Relaxed structures from a DFT study of these cases:
- an O vacancy with added 2 H near the interface of amorphous Al2O3 on amorphous InGaZnO4
- an O vacancy near the interface of amorphous Al2O3 on amorphous InGaZnO4

They can include metastable forms and reference structures, such as a clean host or a free molecule. Learned potentials proposed many of the starting structures, and made any amorphous part.

A periodic cell (Al52Ga20H2In20O157Zn20, charge +2), relaxed in r2SCAN:
271
Lattice="11 0 0 0 11 0 0 0 25.6374" pbc="T T T"
O 7.564 9.498 0.226
O 0.273 9.922 0.232
Ga 8.3 3.759 0.307
In 2.574 3.963 0.503
Zn 6.941 0.273 0.674
Zn 3.543 0.551 0.677
O 5.696 7.202 0.665
Ga 5.69 5.314 1.079
O 8.967 5.333 1.095
In 3.575 7.526 1.083
O 1.388 7.725 1.144
In 9.4 9.097 1.053
O 5.828 3.242 1.167
In 10.943 6.148 1.169
O 3.837 5.397 1.342
O 9.082 2.668 1.609
Zn 10.988 2.906 1.629
O 3.324 9.839 1.622
O 0.409 0.979 1.737
O 3.088 2.208 1.656
Zn 1.445 9.651 1.837
O 0.925 4.486 2.192
O 5.817 0.296 2.362
O 9.624 7.557 2.549
O 8.778 10.615 2.465
Ga 5.763 2.132 2.559
O 6.391 5.58 2.872
Zn 8.439 5.825 2.941
Ga 10.352 0.327 3.072
O 4.288 7.724 3.104
Ga 2.837 2.037 3.449
Zn 8.832 2.904 3.497
O 0.377 9.746 3.5
In 4.253 9.906 3.508
O 1.018 6.727 3.744
O 7.129 2.125 3.816
O 4.585 2.715 3.895
Zn 4.967 4.724 3.953
Ga 1.326 4.887 3.985
Ga 10.705 8.003 3.989
In 7.356 10.935 4.11
Zn 2.841 7.146 4.247
O 2.915 0.402 4.251
O 9.341 4.568 4.267
In 6.02 7.348 4.301
O 1.631 3.028 4.368
O 10.083 1.482 4.485
O 5.993 9.421 4.515
O 3.197 5.221 4.589
O 7.914 6.929 5.017
Zn 1.561 10.207 5.032
O 2.92 8.85 5.137
Ga 5.765 2.461 5.465
O 6.164 4.282 5.533
O 8.717 10.057 5.486
Zn 0.122 2.952 5.642
O 10.646 8.157 5.803
O 0.848 4.905 5.934
O 6.685 0.968 5.965
In 8.25 5.018 5.954
O 5.086 6.851 6.167
In 2.812 4.066 6.388
In 9.733 0.546 6.455
O 4.199 2.355 6.585
In 8.639 8.246 6.592
Zn 0.28 6.544 6.729
O 0.781 10.761 6.73
In 3.842 8.291 6.916
Zn 2.788 0.947 6.987
O 1.534 2.505 7.144
O 9.759 2.614 7.056
O 4.196 10.425 7.269
Zn 5.64 5.38 7.372
O 9.382 6.328 7.392
O 1.727 7.688 7.636
In 6.382 10.847 7.639
O 7.427 4.418 7.804
O 7.052 8.86 7.863
Ga 0.777 9.29 7.865
O 4.006 4.497 8.083
O 8.457 0.419 8.173
In 8.096 2.551 8.516
Ga 4.434 2.691 8.534
O 6.087 1.827 8.684
In 0.26 3.018 8.73
O 10.118 9.079 8.698
Zn 8.537 5.532 9.008
O 4.18 8.349 9.02
O 3.315 1.193 9.111
Ga 3.851 10.267 9.131
O 5.952 6.091 9.312
O 1.951 9.816 9.291
O 9.478 3.839 9.627
Zn 2.284 7.713 9.625
In 6.26 8.127 9.64
O 10.921 1.211 9.735
O 1.675 3.816 10.027
O 5.591 10.378 9.96
In 9.363 10.922 10.023
Zn 1.637 0.533 10.117
Ga 9.994 7.912 10.181
O 8.334 7.043 10.27
O 4.6 3.359 10.409
Ga 4.728 5.234 10.363
O 0.547 7.011 10.447
Zn 6.145 1.354 10.621
O 8.094 1.544 10.618
O 3.225 6.375 10.737
Ga 2.917 2.951 11.155
O 9.749 9.362 11.384
In 1.352 5.366 11.492
In 9.311 2.945 11.627
O 2.24 1.357 11.748
O 3.231 9.205 11.77
Zn 7.582 6.136 11.94
Zn 4.844 10.269 11.938
O 5.422 5.875 12.083
Ga 4.168 7.401 12.059
O 5.778 8.485 12.099
O 5.311 1.056 12.334
O 10.805 4.234 12.309
O 7.984 4.359 12.428
O 2.849 4.2 12.49
O 10.178 1.278 12.772
Ga 1.009 1.264 13.095
O 8.307 7.604 13.219
Ga 9.787 8.805 13.15
Ga 2.233 9.056 13.332
Zn 4.357 4.726 13.492
O 0.505 8.12 13.503
O 3.151 7.308 13.568
Ga 6.663 8.235 13.744
Ga 5.944 1.875 13.815
O 1.454 10.694 13.92
O 7.765 2.087 14.005
Al 0.015 4.059 14.029
O 5.824 3.662 14.135
Al 7.71 3.962 14.134
O 1.078 5.422 14.312
O 6.913 10.028 14.266
O 0.922 2.585 14.359
H 7.943 10.014 14.385
O 9.433 9.913 14.6
In 9.43 1.12 14.82
O 9.458 3.864 14.88
Al 0.664 7.02 14.897
O 7.397 5.514 15.083
O 3.157 9.255 15.066
H 5.381 1.05 15.186
O 5.686 7.59 15.219
O 4.071 5.685 15.309
Al 3.663 7.527 15.356
O 10.152 7.232 15.736
Al 1.979 10.429 15.665
O 2.929 3.456 15.817
Al 2.201 5.094 15.824
Al 6.405 10.842 15.783
Al 5.771 5.729 15.859
Al 1.342 2.507 16.138
Al 8.542 6.494 16.147
O 2 6.926 16.062
Al 9.792 8.998 16.212
O 7.968 0.304 16.35
O 2.232 1.006 16.298
O 8.119 8.299 16.322
O 0.481 9.652 16.338
O 10.512 1.878 16.481
O 0.607 4.241 16.525
Al 9.793 3.584 16.738
O 5.52 9.754 16.778
O 5.599 4.311 17.008
Al 6.482 8.221 16.982
O 7.985 2.834 17.235
Al 3.977 3.664 17.199
O 8.905 5.131 17.245
O 4.08 7.663 17.297
O 6.753 6.445 17.352
O 2.734 10.156 17.648
Al 7.243 4.353 17.686
O 2.759 5.049 17.771
Al 7.886 1.207 17.867
Al 4.195 9.315 17.878
O 4.196 2.167 18.045
O 1.513 2.514 18.114
Al 0.992 9.58 18.062
Al 2.615 1.042 18.159
Al 2.728 6.836 18.192
O 10.141 9.096 18.438
Al 1.093 4.28 18.477
O 1.39 7.954 18.549
O 6.406 0.563 18.608
O 10.242 3.464 18.582
O 6.748 8.528 18.734
O 0.854 0.173 18.848
O 9.305 0.831 18.827
Al 10.87 1.781 18.764
O 0.145 5.75 18.806
Al 9.464 5.049 19.23
Al 7.23 6.817 19.195
Al 10.722 7.426 19.243
O 8.971 6.852 19.321
O 7.471 4.779 19.377
Al 5.088 1.55 19.501
O 4.543 9.348 19.638
Al 9.467 10.272 19.649
Al 6.359 9.982 19.83
O 3.349 0.833 19.858
O 3.44 6.726 19.85
O 1.855 4.24 20.249
O 5.938 6.406 20.345
O 0.45 1.878 20.506
O 5.996 2.822 20.458
O 7.982 10.186 20.513
Al 4.814 7.756 20.721
Al 0.968 0.158 20.751
Al 6.143 4.643 20.814
O 2.072 9.737 20.85
O 5.567 0.375 20.883
O 9.78 4.737 20.952
Al 2.924 5.473 20.978
O 0.108 7.473 20.97
Al 3.753 10.455 20.968
O 10.445 10.308 21.072
Al 1.309 3.036 21.444
O 6.181 8.795 21.448
O 4.352 4.582 21.6
Al 6.595 1.676 21.837
Al 0.059 5.794 21.824
Al 1.658 8.157 21.766
O 3.609 8.218 21.996
O 1.832 6.273 22.115
Al 7.574 9.623 22.15
O 8.262 2.356 22.253
O 7.186 4.877 22.309
Al 8.869 4.212 22.397
O 2.688 2.451 22.468
O 0.998 0.411 22.556
O 0.464 4 22.629
O 3.862 10.932 22.762
Al 4.121 3.396 22.91
Al 10.594 10.215 22.883
O 6.971 0.113 23.012
O 9.043 9.08 22.999
O 5.598 2.432 23.124
O 9.791 5.952 23.102
Al 2.461 0.861 23.306
O 0.743 8.813 23.272
O 5.015 6.423 23.613
Al 4.14 7.896 23.633
Al 6.577 5.769 23.725
Al 9.274 7.468 23.78
Al 5.339 10.829 23.755
Al 8.711 1.739 23.874
O 9.992 0.535 24.186
O 9.322 3.555 24.199
O 7.574 7.175 24.206
O 5.354 9.12 24.244
Al 0.111 3.953 24.325
O 4.039 3.491 24.68
O 2.827 8.057 24.77
O 2.148 0.553 24.97
Al 5.703 2.666 25.014
Al 1.041 8.391 25.017
O 6.695 4.617 25.105
O 5.193 0.824 25.233
O 7.5 1.973 25.178
O 0.998 5.166 25.22
O 10.257 7.67 25.25
Al 6.553 8.235 25.21
O 0.583 2.591 25.341
Al 0.438 0.755 25.496

A periodic cell (Al52Ga20H2In20O157Zn20, charge +2), relaxed in r2SCAN:
271
Lattice="11 0 0 0 11 0 0 0 25.6374" pbc="T T T"
O 7.574 9.479 0.218
O 0.294 9.912 0.205
Ga 8.321 3.733 0.296
In 2.584 3.941 0.496
Zn 6.993 0.262 0.718
Zn 3.586 0.545 0.696
O 5.702 7.18 0.66
In 9.416 9.092 1.026
Ga 5.704 5.293 1.068
O 8.975 5.316 1.065
In 10.951 6.135 1.149
In 3.584 7.497 1.107
O 1.403 7.716 1.146
O 5.853 3.234 1.169
O 3.85 5.369 1.345
O 9.101 2.658 1.616
Zn 0.005 2.898 1.632
O 0.415 0.965 1.726
O 3.106 2.189 1.682
O 3.311 9.879 1.694
Zn 1.438 9.646 1.821
O 0.935 4.487 2.171
O 5.817 0.296 2.387
O 8.741 10.63 2.414
O 9.614 7.538 2.511
Ga 5.764 2.134 2.566
O 6.396 5.579 2.863
Zn 8.428 5.812 2.902
Ga 10.315 0.334 3.037
O 4.288 7.72 3.114
Ga 2.845 2.038 3.47
Zn 8.839 2.914 3.501
O 0.331 9.734 3.452
In 4.22 9.908 3.566
O 1.028 6.727 3.732
O 7.132 2.142 3.829
O 4.591 2.717 3.903
Zn 4.969 4.729 3.942
Ga 1.318 4.887 3.969
Ga 10.68 7.972 3.953
In 7.334 10.93 4.114
O 9.347 4.593 4.241
O 1.597 3.026 4.323
Zn 2.853 7.132 4.276
In 6.02 7.353 4.315
O 2.896 0.457 4.438
O 10.068 1.48 4.457
O 3.192 5.204 4.57
O 5.961 9.427 4.552
O 7.917 6.961 5.019
Zn 1.455 10.113 5.011
O 2.912 8.867 5.123
O 8.73 10.045 5.428
Ga 5.813 2.486 5.46
O 6.176 4.314 5.527
Zn 0.142 2.925 5.628
O 10.659 8.155 5.755
O 0.851 4.898 5.926
In 8.274 5.058 5.938
O 6.654 0.945 5.96
O 5.031 6.863 6.151
In 9.711 0.534 6.425
In 2.81 4.094 6.389
Zn 2.869 0.934 6.567
O 4.232 2.398 6.565
In 8.666 8.271 6.604
Zn 0.303 6.558 6.708
O 0.725 10.748 6.684
In 3.85 8.355 6.923
O 9.793 2.591 7.036
O 1.598 2.449 7.086
O 4.109 10.517 7.314
Zn 5.639 5.395 7.361
O 9.418 6.338 7.37
O 1.74 7.715 7.598
In 6.345 10.877 7.683
O 7.468 4.44 7.781
O 7.027 8.866 7.813
Ga 0.779 9.31 7.843
O 8.434 0.431 8.14
O 3.982 4.518 8.076
In 8.121 2.573 8.494
Ga 4.429 2.712 8.495
O 6.103 1.92 8.632
O 10.082 9.048 8.578
In 0.31 2.923 8.681
Zn 8.595 5.513 8.991
O 4.157 8.4 9.007
Ga 3.828 10.341 9.2
O 5.919 6.087 9.266
O 1.931 9.82 9.283
O 3.352 1.329 9.392
O 9.554 3.82 9.594
Zn 2.321 7.713 9.592
In 6.264 8.124 9.594
O 10.9 1.152 9.69
O 5.626 10.495 9.835
O 1.724 3.726 10.005
In 9.297 10.923 9.983
Ga 9.993 7.877 10.06
Zn 1.546 0.417 10.216
O 8.373 6.99 10.238
Ga 4.728 5.252 10.343
O 0.562 6.991 10.325
O 4.639 3.409 10.412
Zn 6.11 1.436 10.576
O 8.086 1.577 10.594
O 3.189 6.344 10.796
Ga 2.998 2.692 10.957
In 1.331 5.31 11.329
O 9.836 9.353 11.25
In 9.294 2.994 11.607
O 5.883 8.349 11.662
O 3.33 9.3 11.711
O 2.139 1.301 11.792
Zn 7.478 6.217 11.975
Ga 4.261 7.467 12.018
Zn 5.19 10.177 11.998
O 5.365 5.829 12.101
O 5.257 1.105 12.255
O 10.82 4.287 12.272
O 7.95 4.384 12.417
O 2.89 3.966 12.538
O 10.143 1.361 12.809
Ga 9.819 8.793 13.005
Ga 0.939 1.24 13.145
O 8.306 7.657 13.138
H 2.367 3.511 13.242
Ga 2.211 9.091 13.159
O 0.534 8.11 13.427
Zn 4.46 4.746 13.495
O 3.25 7.517 13.57
Ga 5.886 1.796 13.813
O 1.475 10.648 13.939
Al 10.994 4.109 14.001
O 6.108 9.989 13.958
O 7.691 2.043 14.073
Al 7.664 3.946 14.119
O 1.098 2.719 14.238
O 5.807 3.596 14.16
Ga 7.057 8.448 14.197
O 1.065 5.473 14.308
O 9.454 9.919 14.354
In 9.301 1.007 14.814
O 9.444 3.889 14.822
Al 0.581 7.08 14.904
H 4.949 1.031 15.036
O 7.356 5.544 15.032
O 3.394 9.485 15.129
Al 4.963 10.335 15.22
O 4.092 5.719 15.29
O 5.639 7.655 15.293
Al 3.7 7.551 15.354
Al 1.919 10.437 15.708
O 2.952 3.514 15.805
Al 2.199 5.165 15.821
O 10.071 7.297 15.763
Al 5.798 5.816 15.913
O 2.009 7.039 15.961
O 7.957 8.362 15.956
Al 1.375 2.537 16.085
Al 8.51 6.465 16.145
Al 9.583 9.332 16.072
O 2.282 1.03 16.256
O 10.591 1.907 16.287
O 0.412 9.685 16.34
O 0.624 4.265 16.501
O 8.617 10.84 16.541
Al 9.824 3.531 16.663
O 5.432 9.843 16.829
O 5.645 4.375 17.045
Al 6.48 8.366 16.97
O 8.007 2.61 17.123
Al 4.013 3.694 17.18
O 8.844 5.015 17.183
O 6.851 6.582 17.305
O 4.055 7.667 17.331
O 2.682 10.141 17.622
Al 7.288 4.104 17.685
O 2.757 5.093 17.746
Al 8.009 0.953 17.773
Al 4.14 9.31 17.948
O 4.236 2.193 18.022
O 1.524 2.516 18.097
Al 0.917 9.566 18.077
Al 2.625 1.049 18.15
Al 2.751 6.841 18.262
Al 1.1 4.282 18.448
O 10.249 3.433 18.533
O 1.402 7.94 18.544
O 6.502 0.513 18.618
O 10.184 9.09 18.609
O 6.844 8.596 18.7
Al 10.9 1.783 18.842
O 0.139 5.73 18.792
O 0.886 0.181 18.875
O 9.35 0.863 18.933
Al 7.251 6.84 19.116
Al 9.464 5.008 19.211
O 7.497 4.684 19.333
O 8.979 6.803 19.275
Al 10.725 7.413 19.252
Al 5.161 1.522 19.45
O 4.585 9.314 19.667
Al 9.505 10.292 19.731
O 3.424 0.796 19.8
Al 6.416 9.996 19.827
O 3.473 6.719 19.889
O 1.888 4.245 20.239
O 5.981 6.393 20.275
O 6.013 2.8 20.448
O 0.511 1.877 20.546
O 8.014 10.186 20.57
Al 1.003 0.147 20.79
Al 6.185 4.624 20.772
Al 4.864 7.736 20.754
O 5.6 0.357 20.88
O 9.805 4.709 20.938
O 2.116 9.737 20.867
Al 2.954 5.461 21.001
O 0.135 7.443 20.976
Al 3.804 10.456 20.974
O 10.48 10.326 21.144
Al 1.367 3.048 21.454
O 6.228 8.756 21.465
O 4.394 4.578 21.596
Al 6.62 1.66 21.826
Al 0.085 5.774 21.82
Al 1.688 8.143 21.772
O 3.639 8.204 22.013
O 1.86 6.259 22.131
O 8.284 2.342 22.247
Al 7.601 9.602 22.183
O 7.21 4.87 22.282
Al 8.888 4.191 22.382
O 2.738 2.446 22.465
O 1.049 0.401 22.598
O 0.503 4 22.627
O 3.908 10.933 22.771
Al 4.169 3.391 22.908
Al 10.633 10.207 22.928
O 7.002 0.103 23.031
O 9.074 9.064 23.033
O 5.636 2.42 23.127
O 9.809 5.927 23.093
Al 2.514 0.863 23.327
O 0.781 8.794 23.278
O 5.042 6.411 23.602
Al 4.166 7.883 23.647
Al 6.601 5.747 23.709
Al 9.296 7.441 23.78
Al 5.377 10.819 23.777
Al 8.726 1.72 23.867
O 10.018 0.534 24.2
O 9.349 3.536 24.189
O 7.596 7.148 24.21
O 5.38 9.106 24.25
Al 0.132 3.95 24.318
O 4.064 3.471 24.681
O 2.863 8.05 24.795
O 2.192 0.556 24.992
Al 5.735 2.655 25.015
Al 1.071 8.37 25.017
O 6.706 4.589 25.085
O 7.531 1.961 25.185
O 1.021 5.167 25.205
O 10.284 7.65 25.244
Al 6.571 8.209 25.211
O 5.23 0.814 25.253
O 0.623 2.595 25.341
Al 0.472 0.755 25.49

A periodic cell (Al52Ga20H2In20O157Zn20, charge +2), relaxed in r2SCAN:
271
Lattice="11 0 0 0 11 0 0 0 25.6374" pbc="T T T"
O 7.578 9.48 0.226
O 0.294 9.909 0.228
Ga 8.313 3.75 0.301
In 2.591 3.957 0.489
O 5.705 7.182 0.644
Zn 6.97 0.26 0.691
Zn 3.566 0.546 0.688
Ga 5.705 5.3 1.07
O 8.974 5.332 1.075
In 3.59 7.515 1.074
O 1.409 7.712 1.129
In 9.418 9.088 1.05
O 5.855 3.235 1.167
In 10.954 6.141 1.154
O 3.853 5.384 1.338
O 3.107 2.211 1.648
O 9.103 2.668 1.605
Zn 0.01 2.904 1.63
O 3.344 9.822 1.608
O 0.42 0.974 1.733
Zn 1.466 9.636 1.836
O 0.936 4.495 2.182
O 5.832 0.296 2.364
O 9.65 7.545 2.542
O 8.786 10.611 2.456
Ga 5.781 2.131 2.566
O 6.407 5.577 2.86
Zn 8.452 5.819 2.924
Ga 10.363 0.317 3.066
O 4.296 7.714 3.099
Ga 2.849 2.042 3.44
Zn 8.849 2.898 3.494
O 0.396 9.741 3.495
In 4.266 9.9 3.498
O 7.146 2.124 3.825
O 1.054 6.739 3.755
O 4.598 2.714 3.896
Zn 4.975 4.725 3.94
Ga 1.347 4.896 3.976
Ga 10.725 7.999 3.987
In 7.364 10.939 4.122
O 2.924 0.398 4.213
O 9.358 4.571 4.249
O 1.632 3.034 4.341
Zn 2.875 7.152 4.293
In 6.035 7.348 4.285
O 10.095 1.474 4.476
O 6.007 9.418 4.505
O 3.212 5.216 4.595
O 7.924 6.936 5.015
Zn 1.585 10.216 5.029
O 2.959 8.873 5.15
Ga 5.768 2.467 5.473
O 6.169 4.291 5.519
O 8.734 10.061 5.479
Zn 0.137 2.945 5.617
O 10.652 8.163 5.797
O 0.859 4.907 5.933
In 8.274 5.025 5.938
O 6.656 0.957 5.972
O 5.075 6.872 6.141
In 2.816 4.083 6.404
In 9.75 0.543 6.454
O 4.198 2.384 6.598
In 8.644 8.257 6.598
Zn 0.29 6.552 6.719
O 0.8 10.767 6.729
In 3.898 8.345 6.938
Zn 2.795 0.949 7.042
O 9.764 2.617 7.027
O 1.543 2.501 7.121
Zn 5.665 5.407 7.327
O 4.189 10.459 7.344
O 9.391 6.334 7.382
O 1.753 7.703 7.609
In 6.374 10.869 7.684
O 7.438 4.417 7.771
O 7.055 8.878 7.871
Ga 0.794 9.295 7.86
O 4.031 4.537 8.101
O 8.461 0.432 8.164
In 8.093 2.557 8.495
Ga 4.44 2.703 8.534
O 6.091 1.857 8.682
In 0.245 3.013 8.688
O 10.122 9.087 8.667
Zn 8.511 5.547 8.987
O 4.215 8.374 9.05
O 3.305 1.223 9.155
O 5.986 6.123 9.245
Ga 3.881 10.28 9.243
O 1.961 9.803 9.312
O 9.473 3.85 9.591
Zn 2.296 7.706 9.569
O 10.895 1.216 9.709
In 6.304 8.157 9.681
O 1.685 3.81 9.946
O 5.631 10.445 10
In 9.336 10.93 10.023
Zn 1.597 0.512 10.102
Ga 4.699 5.25 10.204
Ga 10 7.922 10.151
O 8.353 7.051 10.25
O 4.585 3.376 10.387
O 0.553 7.02 10.397
Zn 6.11 1.395 10.646
O 8.073 1.557 10.612
O 3.222 6.384 10.683
Ga 2.9 2.905 11.09
In 1.346 5.356 11.388
O 9.78 9.368 11.362
In 9.304 2.966 11.573
O 2.179 1.346 11.723
O 3.394 9.278 11.818
Zn 7.534 6.178 11.911
O 5.914 8.381 11.937
O 5.405 5.836 11.971
Ga 4.233 7.441 11.96
O 10.817 4.232 12.246
Zn 5.09 10.291 12.217
O 5.233 1.242 12.361
O 2.759 4.146 12.437
O 8.004 4.402 12.395
O 10.138 1.302 12.757
Ga 0.965 1.223 13.071
Ga 9.79 8.803 13.131
O 8.322 7.604 13.212
Zn 4.272 4.814 13.278
Ga 2.26 8.986 13.264
O 3.218 7.268 13.483
O 0.518 8.064 13.504
Ga 6.707 8.293 13.749
O 1.421 10.618 13.846
Ga 5.887 2.026 13.857
Al 0.063 4.026 13.949
O 7.708 2.181 13.993
O 6.339 10.067 13.993
Al 7.849 4.006 14.099
O 5.798 3.88 14.194
O 0.983 2.575 14.314
O 1.088 5.385 14.325
O 9.507 9.911 14.558
In 9.313 1.041 14.746
O 9.535 3.843 14.838
Al 0.649 6.974 14.919
O 7.492 5.463 15.112
O 5.684 7.43 15.144
O 3.105 9.165 15.053
H 5.373 1.179 15.217
O 3.982 5.593 15.221
Al 3.704 7.449 15.301
H 3.085 1.405 15.529
Al 5.729 5.332 15.472
Al 1.901 10.308 15.573
Al 6.348 10.726 15.597
Al 2.23 5.035 15.79
O 10.14 7.234 15.769
O 2.948 3.354 15.862
O 2.332 0.987 15.971
Al 1.27 2.493 16.117
O 2.015 6.875 16.066
Al 9.733 8.998 16.097
O 7.863 0.292 16.233
Al 8.514 6.497 16.229
O 8.047 8.315 16.251
O 10.509 1.824 16.386
O 0.436 9.685 16.369
O 0.637 4.195 16.541
Al 9.789 3.538 16.706
O 5.506 9.709 16.716
Al 6.386 8.089 16.932
O 5.591 4.276 16.966
O 7.99 2.836 17.197
Al 3.976 3.635 17.26
O 8.988 5.094 17.251
O 4.109 7.658 17.265
O 6.904 6.381 17.4
Al 7.257 4.412 17.643
O 2.728 10.265 17.61
Al 7.845 1.177 17.78
O 2.781 4.999 17.764
Al 4.177 9.335 17.823
O 1.506 2.389 18.036
O 4.153 2.12 18.114
Al 2.75 6.809 18.141
Al 0.963 9.562 18.082
Al 2.619 1.01 18.383
Al 1.097 4.236 18.455
O 1.436 7.946 18.526
O 10.184 9.067 18.524
O 6.4 0.54 18.6
O 10.283 3.413 18.566
O 9.29 0.778 18.748
O 6.717 8.493 18.694
Al 10.847 1.733 18.792
O 0.186 5.718 18.821
O 0.868 0.146 18.894
Al 9.479 5.011 19.215
Al 7.267 6.818 19.184
Al 10.748 7.398 19.247
O 9.004 6.818 19.33
O 7.51 4.708 19.371
Al 5.122 1.506 19.547
O 4.52 9.339 19.596
Al 9.464 10.254 19.66
O 3.469 6.687 19.809
Al 6.357 9.948 19.788
O 3.351 0.811 19.995
O 1.901 4.166 20.208
O 5.969 6.366 20.319
O 0.467 1.858 20.512
O 6.018 2.781 20.473
O 7.974 10.148 20.492
Al 4.835 7.716 20.669
Al 0.964 0.133 20.802
Al 6.188 4.608 20.788
O 5.594 0.325 20.892
O 9.809 4.697 20.942
Al 2.952 5.429 20.933
O 2.049 9.704 20.858
O 0.117 7.453 20.973
Al 3.76 10.352 21.026
O 10.415 10.342 21.103
Al 1.337 3.015 21.448
O 6.183 8.756 21.412
O 4.375 4.547 21.574
Al 6.62 1.636 21.847
Al 0.075 5.77 21.812
Al 1.657 8.128 21.761
O 3.638 8.241 21.956
O 1.865 6.245 22.067
Al 7.568 9.592 22.131
O 8.285 2.326 22.253
O 7.208 4.852 22.299
Al 8.886 4.187 22.387
O 2.707 2.433 22.478
O 1.013 0.39 22.587
O 0.5 3.994 22.621
O 3.876 10.901 22.791
Al 4.148 3.376 22.901
Al 10.586 10.197 22.905
O 6.987 0.082 23.011
O 9.04 9.055 22.993
O 5.617 2.399 23.127
O 9.811 5.932 23.09
Al 2.484 0.848 23.323
O 0.744 8.788 23.267
O 5.027 6.409 23.566
Al 4.163 7.888 23.604
Al 6.586 5.749 23.706
Al 9.287 7.445 23.773
Al 5.362 10.816 23.771
Al 8.734 1.728 23.88
O 10.002 0.516 24.2
O 9.344 3.541 24.187
O 7.587 7.149 24.197
O 5.382 9.098 24.228
Al 0.13 3.943 24.316
O 4.064 3.483 24.671
O 2.847 8.039 24.743
O 2.169 0.548 24.985
Al 5.725 2.655 25.014
Al 1.061 8.377 25.011
O 6.703 4.597 25.087
O 5.218 0.811 25.244
O 7.521 1.961 25.178
O 1.016 5.16 25.205
O 10.269 7.659 25.242
Al 6.575 8.216 25.202
O 0.599 2.583 25.335
Al 0.458 0.746 25.502
